Relaxed structures from a DFT study of Ti at the Σ11 (113)[1-10] symmetric tilt grain boundary in fcc Ir

They can include metastable forms and reference structures, such as a clean host or a free molecule. Learned potentials proposed many of the starting structures, and made any amorphous part.

A periodic cell (Ir153Ti), relaxed in r2SCAN with the first 21 atoms held:
154
Lattice="9.5158 -4.5086 0 0 9.0173 0 0 0 25.7641" pbc="T T T"
Ir 7.477 -2.276 0
Ir 0.68 2.233 0
Ir 3.399 2.233 0
Ir 6.117 2.233 0
Ir 8.836 2.233 0
Ir 2.039 6.741 0
Ir 4.758 6.741 0
Ir 2.039 0.203 1.291
Ir 4.758 0.203 1.291
Ir 7.477 0.203 1.291
Ir 0.68 4.712 1.291
Ir 3.399 4.712 1.291
Ir 6.117 4.712 1.291
Ir 8.836 4.712 1.291
Ir 2.039 0.203 24.473
Ir 4.758 0.203 24.473
Ir 7.477 0.203 24.473
Ir 0.68 4.712 24.473
Ir 3.399 4.712 24.473
Ir 6.117 4.712 24.473
Ir 8.836 4.712 24.473
Ir 6.122 -1.837 2.349
Ir 8.839 -1.84 2.34
Ir 2.042 2.67 2.341
Ir 4.76 2.669 2.34
Ir 7.477 2.671 2.349
Ir 0.681 7.178 2.343
Ir 3.402 7.178 2.343
Ir 0.68 0.62 3.557
Ir 3.397 0.62 3.557
Ir 6.116 0.62 3.556
Ir 8.837 0.62 3.557
Ir 2.038 5.128 3.558
Ir 4.756 5.128 3.557
Ir 7.477 5.128 3.556
Ir 4.757 -1.437 4.694
Ir 7.48 -1.436 4.697
Ir 0.682 3.073 4.694
Ir 3.394 3.073 4.693
Ir 6.112 3.072 4.697
Ir 8.836 3.071 4.694
Ir 2.039 7.58 4.696
Ir 8.84 -3.482 5.862
Ir 2.041 1.028 5.87
Ir 4.757 1.026 5.862
Ir 7.478 1.027 5.864
Ir 0.681 5.533 5.869
Ir 3.401 5.534 5.869
Ir 6.119 5.536 5.864
Ir 3.398 -1.026 7.017
Ir 6.116 -1.026 7.017
Ir 8.821 -1.027 6.998
Ir 2.038 3.49 7.027
Ir 4.771 3.481 6.997
Ir 7.476 3.483 7.016
Ir 0.678 7.991 7.017
Ir 7.479 -3.071 8.191
Ir 0.686 1.445 8.189
Ir 3.395 1.445 8.19
Ir 6.118 1.438 8.191
Ir 8.841 1.439 8.192
Ir 2.041 5.947 8.2
Ir 4.756 5.947 8.193
Ir 2.041 -0.642 9.323
Ir 4.761 -0.597 9.313
Ir 7.483 -0.612 9.324
Ir 0.696 3.893 9.338
Ir 3.385 3.893 9.338
Ir 6.115 3.897 9.325
Ir 8.836 3.912 9.313
Ir 6.113 -2.666 10.542
Ir 8.847 -2.657 10.536
Ir 7.479 1.842 10.542
Ir 4.746 1.851 10.536
Ir 2.039 1.861 10.557
Ir 0.685 6.339 10.555
Ir 3.39 6.339 10.553
Ir 0.684 -0.198 11.588
Ir 3.395 -0.2 11.59
Ir 6.095 -0.198 11.587
Ir 8.839 -0.214 11.586
Ti 2.039 4.303 11.638
Ir 4.755 4.295 11.585
Ir 7.499 4.31 11.588
Ir 4.756 -2.237 12.875
Ir 7.475 -2.227 12.88
Ir 0.658 2.282 12.871
Ir 3.426 2.281 12.871
Ir 6.124 2.282 12.88
Ir 8.844 2.271 12.875
Ir 2.042 6.804 12.887
Ir 0.683 -0.2 14.179
Ir 3.401 -0.2 14.179
Ir 6.114 -0.202 14.17
Ir 8.848 -0.198 14.167
Ir 2.041 4.342 14.156
Ir 4.75 4.311 14.166
Ir 7.485 4.307 14.17
Ir 6.118 -2.667 15.22
Ir 8.84 -2.663 15.225
Ir 4.755 1.846 15.225
Ir 7.477 1.842 15.22
Ir 2.039 1.852 15.205
Ir 0.682 6.349 15.224
Ir 3.398 6.349 15.226
Ir 2.041 -0.615 16.442
Ir 4.761 -0.615 16.44
Ir 7.477 -0.614 16.432
Ir 6.12 3.894 16.433
Ir 8.837 3.894 16.44
Ir 0.675 3.885 16.453
Ir 3.407 3.885 16.453
Ir 7.476 -3.066 17.577
Ir 0.681 1.439 17.574
Ir 3.398 1.439 17.574
Ir 6.119 1.442 17.577
Ir 8.836 1.441 17.573
Ir 2.039 5.947 17.576
Ir 4.759 5.95 17.574
Ir 3.4 -1.024 18.748
Ir 6.119 -1.023 18.747
Ir 8.837 -1.022 18.744
Ir 2.04 3.485 18.747
Ir 4.759 3.486 18.744
Ir 7.477 3.486 18.747
Ir 0.68 7.994 18.748
Ir 8.838 -3.482 19.898
Ir 2.041 1.026 19.898
Ir 4.76 1.027 19.898
Ir 7.479 1.027 19.899
Ir 0.681 5.535 19.899
Ir 3.401 5.535 19.899
Ir 6.119 5.535 19.898
Ir 4.761 -1.437 21.069
Ir 7.481 -1.436 21.067
Ir 0.682 3.072 21.07
Ir 3.401 3.072 21.07
Ir 6.117 3.073 21.066
Ir 8.838 3.072 21.068
Ir 2.041 7.58 21.07
Ir 0.681 0.62 22.206
Ir 3.4 0.62 22.206
Ir 6.118 0.619 22.206
Ir 8.837 0.62 22.206
Ir 2.04 5.129 22.207
Ir 4.759 5.129 22.206
Ir 7.477 5.129 22.206
Ir 6.119 -1.839 23.424
Ir 8.838 -1.838 23.421
Ir 2.041 2.671 23.421
Ir 4.76 2.67 23.421
Ir 7.479 2.67 23.424
Ir 0.681 7.179 23.421
Ir 3.4 7.179 23.421

A periodic cell (Ir153Ti), relaxed in r2SCAN with the first 21 atoms held:
154
Lattice="9.5158 -4.5086 0 0 9.0173 0 0 0 25.7641" pbc="T T T"
Ir 7.477 -2.276 0
Ir 0.68 2.233 0
Ir 3.399 2.233 0
Ir 6.117 2.233 0
Ir 8.836 2.233 0
Ir 2.039 6.741 0
Ir 4.758 6.741 0
Ir 2.039 0.203 1.291
Ir 4.758 0.203 1.291
Ir 7.477 0.203 1.291
Ir 0.68 4.712 1.291
Ir 3.399 4.712 1.291
Ir 6.117 4.712 1.291
Ir 8.836 4.712 1.291
Ir 2.039 0.203 24.473
Ir 4.758 0.203 24.473
Ir 7.477 0.203 24.473
Ir 0.68 4.712 24.473
Ir 3.399 4.712 24.473
Ir 6.117 4.712 24.473
Ir 8.836 4.712 24.473
Ir 6.119 -1.839 2.341
Ir 8.84 -1.839 2.342
Ir 2.042 2.669 2.343
Ir 4.761 2.67 2.342
Ir 7.481 2.669 2.34
Ir 0.683 7.178 2.342
Ir 3.401 7.178 2.342
Ir 0.679 0.621 3.556
Ir 3.396 0.621 3.556
Ir 6.115 0.621 3.557
Ir 8.836 0.619 3.556
Ir 2.039 5.129 3.558
Ir 4.757 5.128 3.557
Ir 7.478 5.129 3.558
Ir 4.756 -1.436 4.691
Ir 7.475 -1.435 4.693
Ir 0.679 3.071 4.697
Ir 3.399 3.072 4.697
Ir 6.118 3.074 4.692
Ir 8.837 3.071 4.691
Ir 2.039 7.582 4.699
Ir 8.825 -3.485 5.845
Ir 4.771 1.024 5.847
Ir 2.041 1.03 5.871
Ir 7.479 1.025 5.865
Ir 0.68 5.535 5.867
Ir 3.402 5.534 5.867
Ir 6.118 5.534 5.866
Ir 3.397 -1.017 7.014
Ir 6.117 -1.025 7.024
Ir 8.835 -1.025 7.019
Ir 2.038 3.486 7.025
Ir 4.757 3.484 7.018
Ir 7.475 3.484 7.023
Ir 0.679 8.001 7.014
Ir 7.483 -3.067 8.191
Ir 0.688 1.443 8.196
Ir 3.394 1.442 8.196
Ir 6.114 1.442 8.191
Ir 8.834 1.457 8.181
Ir 2.041 5.934 8.181
Ir 4.763 5.965 8.181
Ir 2.041 -0.609 9.33
Ir 4.747 -0.606 9.33
Ir 7.479 -0.613 9.328
Ir 0.685 3.879 9.325
Ir 3.396 3.877 9.326
Ir 6.119 3.895 9.328
Ir 8.85 3.903 9.331
Ir 6.087 -2.664 10.544
Ir 8.847 -2.665 10.538
Ir 4.745 1.843 10.538
Ir 7.504 1.845 10.543
Ir 0.686 6.353 10.545
Ir 3.388 6.351 10.545
Ti 2.038 1.846 10.555
Ir 0.688 -0.184 11.581
Ir 3.39 -0.185 11.581
Ir 6.114 -0.199 11.589
Ir 8.848 -0.21 11.586
Ir 2.04 4.285 11.579
Ir 4.747 4.298 11.587
Ir 7.48 4.31 11.589
Ir 4.77 -2.257 12.897
Ir 7.486 -2.23 12.881
Ir 8.831 2.249 12.897
Ir 0.69 2.291 12.884
Ir 3.394 2.291 12.883
Ir 6.115 2.278 12.882
Ir 2.042 6.814 12.893
Ir 0.678 -0.194 14.162
Ir 3.406 -0.195 14.162
Ir 6.12 -0.2 14.168
Ir 8.834 -0.198 14.17
Ir 2.041 4.305 14.169
Ir 4.765 4.311 14.17
Ir 7.48 4.309 14.168
Ir 6.119 -2.666 15.229
Ir 8.829 -2.671 15.238
Ir 2.04 1.844 15.217
Ir 4.767 1.838 15.237
Ir 7.476 1.842 15.229
Ir 0.681 6.353 15.217
Ir 3.398 6.353 15.216
Ir 2.041 -0.617 16.437
Ir 4.759 -0.619 16.438
Ir 7.477 -0.617 16.439
Ir 0.681 3.891 16.439
Ir 3.4 3.891 16.439
Ir 6.12 3.892 16.439
Ir 8.839 3.889 16.438
Ir 7.478 -3.069 17.576
Ir 0.681 1.438 17.576
Ir 3.398 1.438 17.576
Ir 6.117 1.44 17.577
Ir 8.838 1.438 17.577
Ir 2.04 5.948 17.576
Ir 4.757 5.947 17.577
Ir 3.399 -1.023 18.746
Ir 6.118 -1.023 18.748
Ir 8.838 -1.024 18.747
Ir 2.04 3.486 18.746
Ir 4.758 3.485 18.747
Ir 7.477 3.485 18.748
Ir 0.681 7.994 18.745
Ir 8.838 -3.483 19.9
Ir 2.041 1.026 19.899
Ir 4.759 1.026 19.9
Ir 7.477 1.027 19.897
Ir 0.681 5.535 19.898
Ir 3.402 5.535 19.898
Ir 6.121 5.536 19.896
Ir 4.761 -1.438 21.068
Ir 7.479 -1.437 21.068
Ir 0.682 3.071 21.068
Ir 3.401 3.071 21.068
Ir 6.12 3.072 21.069
Ir 8.839 3.071 21.068
Ir 2.042 7.58 21.068
Ir 0.68 0.619 22.207
Ir 3.4 0.62 22.207
Ir 6.118 0.62 22.205
Ir 8.837 0.62 22.207
Ir 2.039 5.128 22.207
Ir 4.758 5.128 22.207
Ir 7.477 5.129 22.205
Ir 6.119 -1.838 23.422
Ir 8.839 -1.838 23.421
Ir 2.042 2.67 23.422
Ir 4.76 2.671 23.421
Ir 7.479 2.671 23.422
Ir 0.682 7.179 23.421
Ir 3.4 7.179 23.421

A periodic cell (Ir153Ti), relaxed in r2SCAN with the first 21 atoms held:
154
Lattice="9.5158 -4.5086 0 0 9.0173 0 0 0 25.7641" pbc="T T T"
Ir 7.477 -2.276 0
Ir 0.68 2.233 0
Ir 3.399 2.233 0
Ir 6.117 2.233 0
Ir 8.836 2.233 0
Ir 2.039 6.741 0
Ir 4.758 6.741 0
Ir 2.039 0.203 1.291
Ir 4.758 0.203 1.291
Ir 7.477 0.203 1.291
Ir 0.68 4.712 1.291
Ir 3.399 4.712 1.291
Ir 6.117 4.712 1.291
Ir 8.836 4.712 1.291
Ir 2.039 0.203 24.473
Ir 4.758 0.203 24.473
Ir 7.477 0.203 24.473
Ir 0.68 4.712 24.473
Ir 3.399 4.712 24.473
Ir 6.117 4.712 24.473
Ir 8.836 4.712 24.473
Ir 6.12 -1.839 2.342
Ir 8.841 -1.839 2.344
Ir 2.043 2.67 2.341
Ir 4.758 2.67 2.34
Ir 7.476 2.669 2.344
Ir 0.682 7.178 2.342
Ir 3.401 7.178 2.342
Ir 0.681 0.621 3.554
Ir 3.398 0.621 3.561
Ir 6.114 0.62 3.555
Ir 8.834 0.622 3.557
Ir 2.038 5.127 3.56
Ir 4.757 5.128 3.56
Ir 7.477 5.13 3.557
Ir 4.757 -1.438 4.695
Ir 7.475 -1.439 4.695
Ir 0.668 3.072 4.676
Ir 3.398 3.077 4.698
Ir 6.126 3.071 4.676
Ir 8.835 3.069 4.694
Ir 2.038 7.579 4.695
Ir 8.838 -3.482 5.869
Ir 2.044 1.033 5.867
Ir 4.754 1.033 5.867
Ir 7.477 1.026 5.869
Ir 0.683 5.536 5.869
Ir 3.4 5.532 5.875
Ir 6.116 5.536 5.87
Ir 3.396 -1.049 7.009
Ir 6.121 -1.001 7.005
Ir 8.838 -1.021 7.014
Ir 2.044 3.485 7.03
Ir 4.749 3.485 7.03
Ir 7.471 3.487 7.014
Ir 0.672 8.016 7.005
Ir 7.476 -3.069 8.187
Ir 0.69 1.45 8.189
Ir 8.839 1.44 8.187
Ir 3.4 1.451 8.201
Ir 6.109 1.45 8.189
Ir 2.051 5.934 8.197
Ir 4.748 5.935 8.197
Ir 2.044 -0.616 9.325
Ir 4.756 -0.616 9.324
Ir 7.452 -0.618 9.322
Ir 0.692 3.893 9.32
Ti 3.399 3.899 9.34
Ir 6.107 3.893 9.319
Ir 8.863 3.89 9.323
Ir 6.108 -2.68 10.532
Ir 8.837 -2.671 10.535
Ir 7.472 1.837 10.534
Ir 2.042 1.856 10.54
Ir 4.751 1.857 10.539
Ir 0.686 6.338 10.532
Ir 3.397 6.341 10.536
Ir 0.676 -0.222 11.597
Ir 3.398 -0.173 11.601
Ir 6.12 -0.222 11.597
Ir 8.831 -0.206 11.583
Ir 2.029 4.313 11.582
Ir 4.769 4.315 11.582
Ir 7.481 4.302 11.584
Ir 4.758 -2.234 12.877
Ir 7.474 -2.226 12.873
Ir 0.678 2.28 12.881
Ir 3.401 2.281 12.863
Ir 6.124 2.28 12.881
Ir 8.844 2.281 12.874
Ir 2.044 6.782 12.878
Ir 0.681 -0.202 14.174
Ir 3.4 -0.211 14.174
Ir 6.12 -0.202 14.174
Ir 8.841 -0.202 14.17
Ir 2.048 4.3 14.181
Ir 4.753 4.299 14.181
Ir 7.476 4.307 14.17
Ir 6.118 -2.672 15.224
Ir 8.834 -2.671 15.22
Ir 2.038 1.837 15.221
Ir 4.76 1.837 15.221
Ir 7.48 1.838 15.219
Ir 0.68 6.346 15.224
Ir 3.399 6.346 15.22
Ir 2.041 -0.62 16.439
Ir 4.76 -0.62 16.438
Ir 7.479 -0.62 16.438
Ir 0.68 3.888 16.439
Ir 3.4 3.888 16.444
Ir 6.12 3.888 16.439
Ir 8.837 3.889 16.439
Ir 7.477 -3.072 17.576
Ir 0.679 1.437 17.575
Ir 3.399 1.436 17.575
Ir 6.118 1.437 17.575
Ir 8.836 1.437 17.575
Ir 2.039 5.947 17.577
Ir 4.759 5.947 17.576
Ir 3.399 -1.026 18.748
Ir 6.119 -1.026 18.747
Ir 8.837 -1.027 18.747
Ir 2.041 3.482 18.744
Ir 4.758 3.483 18.744
Ir 7.477 3.482 18.747
Ir 0.68 7.991 18.747
Ir 8.838 -3.484 19.897
Ir 2.041 1.025 19.898
Ir 4.76 1.024 19.898
Ir 7.479 1.025 19.896
Ir 0.682 5.533 19.898
Ir 3.4 5.533 19.898
Ir 6.119 5.532 19.897
Ir 4.76 -1.439 21.067
Ir 7.479 -1.438 21.069
Ir 0.681 3.07 21.07
Ir 3.401 3.07 21.069
Ir 6.12 3.07 21.07
Ir 8.838 3.07 21.069
Ir 2.041 7.579 21.067
Ir 0.68 0.619 22.206
Ir 3.399 0.618 22.206
Ir 6.119 0.618 22.206
Ir 8.837 0.619 22.206
Ir 2.04 5.127 22.207
Ir 4.759 5.127 22.206
Ir 7.477 5.128 22.206
Ir 6.119 -1.838 23.42
Ir 8.838 -1.839 23.423
Ir 2.041 2.669 23.421
Ir 4.76 2.67 23.421
Ir 7.479 2.669 23.423
Ir 0.683 7.179 23.419
Ir 3.4 7.178 23.422

A periodic cell (Ir153Ti), relaxed in r2SCAN with the first 21 atoms held:
154
Lattice="9.5158 -4.5086 0 0 9.0173 0 0 0 25.7641" pbc="T T T"
Ir 7.477 -2.276 0
Ir 0.68 2.233 0
Ir 3.399 2.233 0
Ir 6.117 2.233 0
Ir 8.836 2.233 0
Ir 2.039 6.741 0
Ir 4.758 6.741 0
Ir 2.039 0.203 1.291
Ir 4.758 0.203 1.291
Ir 7.477 0.203 1.291
Ir 0.68 4.712 1.291
Ir 3.399 4.712 1.291
Ir 6.117 4.712 1.291
Ir 8.836 4.712 1.291
Ir 2.039 0.203 24.473
Ir 4.758 0.203 24.473
Ir 7.477 0.203 24.473
Ir 0.68 4.712 24.473
Ir 3.399 4.712 24.473
Ir 6.117 4.712 24.473
Ir 8.836 4.712 24.473
Ir 6.12 -1.839 2.342
Ir 8.839 -1.838 2.344
Ir 2.042 2.671 2.341
Ir 4.76 2.671 2.342
Ir 7.479 2.671 2.343
Ir 0.682 7.178 2.342
Ir 3.401 7.178 2.343
Ir 0.679 0.621 3.556
Ir 3.397 0.621 3.554
Ir 6.116 0.621 3.555
Ir 8.831 0.622 3.559
Ir 2.038 5.13 3.558
Ir 4.757 5.129 3.557
Ir 7.479 5.13 3.558
Ir 4.757 -1.436 4.694
Ir 7.476 -1.435 4.693
Ir 0.68 3.074 4.693
Ir 3.398 3.072 4.695
Ir 6.116 3.074 4.695
Ir 8.836 3.073 4.693
Ir 2.039 7.581 4.694
Ir 8.839 -3.481 5.865
Ir 2.042 1.028 5.863
Ir 4.758 1.027 5.862
Ir 7.477 1.028 5.866
Ir 0.682 5.536 5.864
Ir 3.4 5.535 5.865
Ir 6.119 5.535 5.864
Ir 3.398 -1.021 7.02
Ir 6.115 -1.023 7.012
Ir 8.834 -1.021 7.018
Ir 2.037 3.485 7.018
Ir 4.758 3.485 7.018
Ir 7.478 3.487 7.016
Ir 0.68 7.995 7.011
Ir 7.478 -3.071 8.188
Ir 0.669 1.44 8.166
Ir 3.4 1.443 8.189
Ir 6.131 1.44 8.165
Ir 8.838 1.438 8.187
Ir 2.039 5.948 8.187
Ir 4.761 5.948 8.188
Ir 2.044 -0.611 9.326
Ir 4.756 -0.611 9.326
Ir 7.475 -0.616 9.331
Ir 0.685 3.894 9.329
Ir 3.4 3.881 9.33
Ir 6.115 3.893 9.329
Ir 8.841 3.892 9.331
Ir 8.841 -2.659 10.539
Ir 6.128 -2.643 10.528
Ir 7.468 1.85 10.539
Ir 3.397 6.324 10.522
Ir 0.666 6.374 10.528
Ir 2.043 1.847 10.559
Ir 4.75 1.849 10.558
Ir 0.691 -0.185 11.593
Ir 3.398 -0.2 11.597
Ir 6.105 -0.184 11.593
Ir 8.841 -0.196 11.593
Ir 2.057 4.308 11.595
Ir 4.739 4.306 11.596
Ir 7.472 4.313 11.592
Ir 4.764 -2.236 12.881
Ir 7.453 -2.23 12.881
Ti 3.402 2.225 12.882
Ir 0.674 2.298 12.88
Ir 6.128 2.299 12.88
Ir 8.865 2.279 12.881
Ir 2.039 6.783 12.88
Ir 0.695 -0.188 14.171
Ir 3.401 -0.203 14.167
Ir 6.108 -0.186 14.171
Ir 8.844 -0.199 14.172
Ir 2.062 4.302 14.167
Ir 4.743 4.305 14.168
Ir 7.476 4.311 14.171
Ir 8.843 -2.661 15.223
Ir 6.13 -2.645 15.234
Ir 2.046 1.847 15.204
Ir 4.753 1.846 15.204
Ir 7.471 1.848 15.223
Ir 3.399 6.322 15.24
Ir 0.668 6.371 15.234
Ir 2.044 -0.612 16.437
Ir 4.756 -0.612 16.437
Ir 7.475 -0.617 16.433
Ir 0.686 3.893 16.435
Ir 3.401 3.881 16.433
Ir 6.115 3.892 16.434
Ir 8.841 3.892 16.432
Ir 7.478 -3.072 17.576
Ir 0.668 1.439 17.597
Ir 3.399 1.442 17.574
Ir 6.13 1.439 17.598
Ir 8.836 1.436 17.575
Ir 2.038 5.947 17.576
Ir 4.76 5.947 17.575
Ir 3.4 -1.022 18.744
Ir 8.835 -1.022 18.746
Ir 2.039 3.484 18.746
Ir 4.76 3.484 18.745
Ir 7.479 3.487 18.747
Ir 6.117 -1.024 18.752
Ir 0.682 7.994 18.752
Ir 8.839 -3.482 19.897
Ir 2.043 1.026 19.9
Ir 4.758 1.027 19.9
Ir 7.478 1.027 19.898
Ir 0.682 5.535 19.899
Ir 3.4 5.533 19.898
Ir 6.119 5.534 19.899
Ir 4.76 -1.437 21.07
Ir 7.479 -1.438 21.071
Ir 0.683 3.072 21.07
Ir 3.401 3.07 21.068
Ir 6.119 3.072 21.069
Ir 8.839 3.071 21.07
Ir 2.042 7.58 21.07
Ir 0.681 0.619 22.208
Ir 3.4 0.62 22.209
Ir 6.118 0.62 22.207
Ir 8.834 0.62 22.205
Ir 2.04 5.128 22.206
Ir 4.759 5.128 22.206
Ir 7.481 5.129 22.205
Ir 6.12 -1.84 23.421
Ir 8.839 -1.837 23.421
Ir 2.042 2.671 23.422
Ir 4.761 2.671 23.422
Ir 7.478 2.671 23.421
Ir 0.681 7.178 23.422
Ir 3.401 7.179 23.421

A slab (Ir153Ti), relaxed in r2SCAN with the first 21 atoms held:
154
Lattice="9.5158 -4.5086 0 0 9.0173 0 0 0 37.1" pbc="T T F"
Ir 2.036 0.199 17.839
Ir 4.755 0.199 17.839
Ir 7.474 0.199 17.839
Ir 0.677 4.708 17.839
Ir 3.396 4.707 17.839
Ir 6.114 4.707 17.839
Ir 8.833 4.707 17.839
Ir 7.474 -2.278 19.133
Ir 0.677 2.231 19.133
Ir 3.396 2.231 19.133
Ir 6.114 2.231 19.133
Ir 8.833 2.231 19.133
Ir 2.036 6.739 19.133
Ir 4.755 6.739 19.133
Ir 2.036 0.206 20.416
Ir 4.755 0.206 20.416
Ir 7.474 0.206 20.416
Ir 0.677 4.715 20.416
Ir 3.396 4.715 20.416
Ir 6.114 4.715 20.416
Ir 8.833 4.715 20.416
Ir 4.74 -2.213 6.497
Ir 7.458 -2.219 6.513
Ir 0.696 2.283 6.504
Ir 3.378 2.282 6.503
Ir 6.13 2.29 6.513
Ir 8.848 2.295 6.497
Ir 2.036 6.831 6.498
Ir 0.664 -0.172 7.363
Ir 3.403 -0.171 7.361
Ir 6.105 -0.188 7.392
Ir 8.84 -0.202 7.402
Ir 2.034 4.328 7.382
Ir 4.742 4.306 7.404
Ir 7.477 4.32 7.389
Ti 2.036 1.856 8.636
Ir 6.081 -2.703 8.67
Ir 8.847 -2.692 8.668
Ir 4.74 1.816 8.667
Ir 7.505 1.805 8.669
Ir 0.682 6.318 8.678
Ir 3.39 6.317 8.678
Ir 2.037 -0.585 9.757
Ir 4.742 -0.606 9.787
Ir 7.477 -0.614 9.791
Ir 0.69 3.875 9.785
Ir 3.384 3.875 9.784
Ir 6.114 3.894 9.791
Ir 8.847 3.902 9.786
Ir 7.473 -3.073 10.941
Ir 0.68 1.432 10.936
Ir 3.39 1.433 10.936
Ir 6.112 1.436 10.94
Ir 8.824 1.454 10.958
Ir 2.035 5.911 10.955
Ir 4.762 5.962 10.957
Ir 3.386 -1.023 12.09
Ir 6.112 -1.025 12.094
Ir 8.834 -1.026 12.093
Ir 2.035 3.475 12.092
Ir 4.752 3.482 12.093
Ir 7.473 3.484 12.094
Ir 0.683 7.995 12.09
Ir 8.825 -3.486 13.29
Ir 2.036 1.028 13.272
Ir 4.763 1.022 13.289
Ir 7.474 1.022 13.275
Ir 0.677 5.53 13.279
Ir 3.396 5.531 13.279
Ir 6.114 5.53 13.276
Ir 4.751 -1.438 14.426
Ir 7.472 -1.437 14.423
Ir 0.675 3.069 14.426
Ir 3.396 3.069 14.426
Ir 6.115 3.072 14.423
Ir 8.836 3.071 14.425
Ir 2.036 7.58 14.419
Ir 0.677 0.617 15.58
Ir 3.394 0.618 15.58
Ir 6.109 0.617 15.575
Ir 8.831 0.616 15.579
Ir 2.036 5.125 15.579
Ir 4.755 5.126 15.579
Ir 7.478 5.126 15.575
Ir 6.115 -1.843 16.788
Ir 8.835 -1.841 16.788
Ir 2.038 2.666 16.788
Ir 4.756 2.667 16.787
Ir 7.475 2.666 16.788
Ir 0.679 7.175 16.788
Ir 3.396 7.175 16.788
Ir 6.114 -1.836 21.468
Ir 8.833 -1.836 21.468
Ir 2.036 2.672 21.468
Ir 4.755 2.672 21.469
Ir 7.474 2.672 21.468
Ir 0.677 7.181 21.468
Ir 3.395 7.181 21.468
Ir 0.677 0.623 22.691
Ir 3.395 0.623 22.691
Ir 6.114 0.623 22.691
Ir 8.833 0.623 22.691
Ir 2.036 5.132 22.691
Ir 4.755 5.132 22.691
Ir 7.474 5.132 22.691
Ir 4.755 -1.432 23.815
Ir 7.474 -1.432 23.815
Ir 0.677 3.076 23.815
Ir 3.396 3.076 23.816
Ir 6.114 3.076 23.815
Ir 8.833 3.076 23.815
Ir 2.036 7.585 23.815
Ir 8.833 -3.48 25.004
Ir 2.036 1.029 25.005
Ir 4.755 1.029 25.004
Ir 7.474 1.029 25.004
Ir 0.677 5.537 25.004
Ir 3.396 5.537 25.004
Ir 6.114 5.537 25.005
Ir 3.394 -1.022 26.151
Ir 6.113 -1.022 26.151
Ir 8.832 -1.022 26.151
Ir 2.035 3.487 26.151
Ir 4.754 3.487 26.151
Ir 7.473 3.487 26.151
Ir 0.675 7.996 26.151
Ir 7.474 -3.069 27.312
Ir 0.677 1.44 27.312
Ir 3.396 1.44 27.312
Ir 6.115 1.44 27.312
Ir 8.834 1.44 27.312
Ir 2.036 5.948 27.312
Ir 4.755 5.948 27.312
Ir 2.036 -0.64 28.427
Ir 4.755 -0.64 28.427
Ir 7.474 -0.64 28.427
Ir 0.677 3.869 28.427
Ir 3.396 3.868 28.427
Ir 6.115 3.869 28.427
Ir 8.834 3.868 28.427
Ir 6.112 -2.631 29.716
Ir 8.831 -2.63 29.716
Ir 2.034 1.878 29.716
Ir 4.753 1.878 29.716
Ir 7.472 1.878 29.716
Ir 0.675 6.387 29.716
Ir 3.393 6.387 29.716
Ir 0.677 -0.146 30.603
Ir 3.396 -0.146 30.603
Ir 6.114 -0.146 30.603
Ir 8.833 -0.146 30.603
Ir 2.036 4.362 30.603
Ir 4.755 4.362 30.603
Ir 7.474 4.362 30.603
